Relaxed surfaces of Al4CON2 (I-42m)

Miller indices refer to the conventional cell with roughly a = 4.4 Å, c = 9.0 Å. A slab's termination, or an adsorbate's site, needn't be the most stable one. Unless it was free, the lattice is the bulk crystal's, which may come from another functional.

A (102) slab (28 Al, 7 C, 14 N and 7 O atoms), relaxed in r2SCAN:
56
Lattice="4.3908 0 0 0 12.5452 0 0 0 23.3977" pbc="T T F"
C 0.063 9.48 6.834
N 4.325 0.093 7.034
N 4.309 6.307 7.004
Al 3.509 7.933 7.071
Al 3.469 11.036 7.119
O 4.268 3.266 7.161
Al 3.489 1.627 7.286
Al 3.43 4.817 7.288
Al 1.148 0.058 8.422
Al 1.067 9.541 8.443
Al 1.044 6.38 8.517
O 2.183 7.923 8.531
N 2.202 11.058 8.546
C 2.131 1.685 8.572
Al 1.082 3.247 8.638
N 2.121 4.808 8.556
Al 3.28 4.84 10.137
C 4.361 6.399 10.107
Al 3.302 7.99 10.146
N 0.002 9.537 10.093
Al 3.262 11.067 10.126
O 4.363 0.139 10.161
Al 3.238 1.699 10.163
N 4.342 3.265 10.162
Al 1.096 9.583 11.645
N 2.165 1.723 11.717
Al 1.032 3.236 11.723
O 2.155 4.861 11.699
Al 1.032 6.487 11.674
N 2.165 8 11.681
C 2.19 11.134 11.699
Al 1.096 0.14 11.752
N 4.342 6.457 13.236
Al 3.238 8.024 13.235
O 4.363 9.584 13.237
N 0.002 0.186 13.305
Al 3.302 1.732 13.251
C 4.361 3.324 13.29
Al 3.28 4.882 13.26
Al 3.262 11.201 13.272
N 2.121 4.915 14.842
Al 1.082 6.475 14.76
C 2.131 8.037 14.825
O 2.183 1.799 14.867
Al 1.044 3.343 14.881
N 2.202 11.21 14.852
Al 1.067 0.181 14.955
Al 1.148 9.665 14.976
Al 3.43 4.906 16.109
Al 3.489 8.096 16.111
O 4.268 6.456 16.236
Al 3.509 1.79 16.326
Al 3.469 11.232 16.278
N 4.309 3.415 16.394
N 4.325 9.629 16.364
C 0.063 0.242 16.564

A (101) slab (24 Al, 6 C, 12 N and 6 O atoms), relaxed in r2SCAN with the first 18 atoms held:
48
Lattice="5.4503 0 0 -1.913 8.0377 0 0 0 25.7483" pbc="T T F"
O 3.682 3.177 10.903
O 0 7.196 10.903
Al 0.973 0.8 11.408
Al 2.742 4.818 11.408
N 4.638 0.357 11.888
N 0.957 4.376 11.888
Al 3.717 1.934 12.415
Al 0.035 5.953 12.415
C 1.913 1.557 12.874
C 3.682 5.576 12.874
Al 0.973 3.141 13.333
Al 2.742 7.16 13.333
N 4.638 2.756 13.86
N 0.957 6.775 13.86
Al 1.99 0.352 14.34
Al 3.758 4.371 14.34
O 1.913 3.955 14.846
O -1.769 7.974 14.846
O 1.699 6.372 7.042
Al 0.906 7.748 7.636
Al 4.281 4.057 7.748
N 2.621 3.602 7.938
N -0.838 7.662 8.03
Al 1.777 5.201 8.32
Al 0.128 0.989 8.632
C 3.728 0.848 8.874
C -0.004 4.789 8.948
Al 2.695 2.379 9.319
Al -1.013 6.397 9.336
N 2.682 5.995 9.913
N 0.967 1.995 9.955
Al 0.058 3.573 10.426
Al 1.837 7.615 10.39
Al 4.655 1.553 15.316
Al 0.977 5.583 15.358
N 2.88 1.133 15.803
N -0.79 5.145 15.829
Al 2.011 2.719 16.398
Al 3.767 6.661 16.453
C 0.115 2.412 16.76
C 1.954 6.352 16.893
Al 0.875 7.85 17.112
Al -0.856 3.968 17.448
N 2.843 3.561 17.763
N -0.762 7.592 17.789
Al 0.367 1.085 17.975
Al 1.709 4.903 18.145
O 0.138 4.625 18.719

A (213) slab (56 Al, 14 C, 28 N and 14 O atoms), relaxed in r2SCAN with the first 42 atoms held:
112
Lattice="9.8182 0 0 -1.9636 10.7223 0 0 0 25.4051" pbc="T T F"
O 4.909 2.697 10.652
O 3.927 8.058 10.652
Al 8.334 1.491 10.899
Al 7.352 6.852 10.899
N 6.873 0.286 11.062
N 5.891 5.647 11.062
Al -0.526 4.456 11.244
Al -1.508 9.817 11.244
C 7.855 3.237 11.472
C 6.873 8.598 11.472
Al 1.484 1.992 11.661
Al 0.503 7.353 11.661
N 0 0.826 11.882
N -0.982 6.187 11.882
Al 2.489 5.008 12.084
Al 1.508 10.369 12.084
O 0.982 3.776 12.292
O 0 9.137 12.292
Al 4.407 2.57 12.54
Al 3.425 7.931 12.54
N 2.945 1.365 12.703
N 1.964 6.726 12.703
Al 6.347 0.173 12.885
Al 5.365 5.534 12.885
C 3.927 4.315 13.113
C 2.945 9.677 13.113
Al 7.375 3.071 13.302
Al 6.393 8.432 13.302
N 5.891 1.904 13.523
N 4.909 7.266 13.523
Al 9.362 0.725 13.725
Al 8.38 6.087 13.725
O 6.873 4.855 13.933
O 5.891 10.216 13.933
Al 0.479 3.648 14.18
Al -0.503 9.01 14.18
N 8.836 2.444 14.343
N 7.855 7.805 14.343
Al 2.42 1.252 14.525
Al 1.438 6.613 14.525
C 0.982 0.033 14.753
C 0 5.394 14.753
N 8.036 8.552 7.299
Al 3.283 7.034 7.412
O 2.861 0.63 7.488
Al 4.179 1.694 7.454
O 1.995 5.916 7.456
N 4.023 3.431 7.817
Al 5.29 4.646 7.756
N 2.971 8.746 7.799
Al 4.273 9.926 7.843
C 5.04 6.483 8.007
Al 6.521 7.723 7.957
C 5.875 1.036 8.061
Al 7.257 2.232 8.244
Al 7.52 10.022 8.253
N 6.912 4.004 8.473
N 5.827 9.403 8.636
Al 8.268 5.147 8.726
Al -0.568 8.253 8.694
O 8.856 1.696 8.838
Al 0.461 2.792 9.053
Al 1.479 5.816 9.116
O 7.802 6.766 9.122
Al 2.437 0.419 9.176
N 0.014 4.543 9.334
Al 3.336 3.479 9.521
Al 2.287 8.761 9.511
N -0.945 9.985 9.471
C 1.988 2.186 9.831
C 0.855 7.522 9.758
Al 5.387 0.899 10.045
Al 4.448 6.336 9.992
N 2.95 5.183 10.207
N 1.957 10.487 10.216
Al 5.408 9.279 10.493
Al 6.332 3.91 10.561
Al 3.4 4.192 14.924
Al 2.445 9.619 14.973
N 2.004 2.98 15.154
N 1.023 8.355 15.223
O 3.985 0.654 15.326
Al 5.384 1.832 15.32
Al 4.423 7.206 15.382
O 2.935 5.99 15.527
N 4.927 3.619 15.858
Al 6.48 4.727 15.883
N 3.877 8.911 16.008
Al 5.381 10.104 15.992
Al 7.337 7.748 16.243
Al 8.344 2.378 16.317
C 5.902 6.474 16.401
C 6.771 1.18 16.517
Al -0.47 5.234 16.657
N 6.879 9.446 16.722
Al -1.553 10.668 16.662
N 7.917 4.092 16.751
Al 0.151 8.422 16.872
Al 1.538 2.875 17.027
O -0.922 7.054 17.043
O 0.113 1.736 17.062
N 1.077 4.582 17.529
Al 2.354 5.779 17.485
Al 4.498 3.478 17.627
N -0.18 9.938 17.719
Al 3.4 8.705 17.823
Al 5.466 0.934 17.874
C 3.415 2.009 17.981
Al 5.013 6.396 18.03
Al 3.09 0.138 18.428
C 3.325 6.956 18.554
N 2.799 10.191 18.602
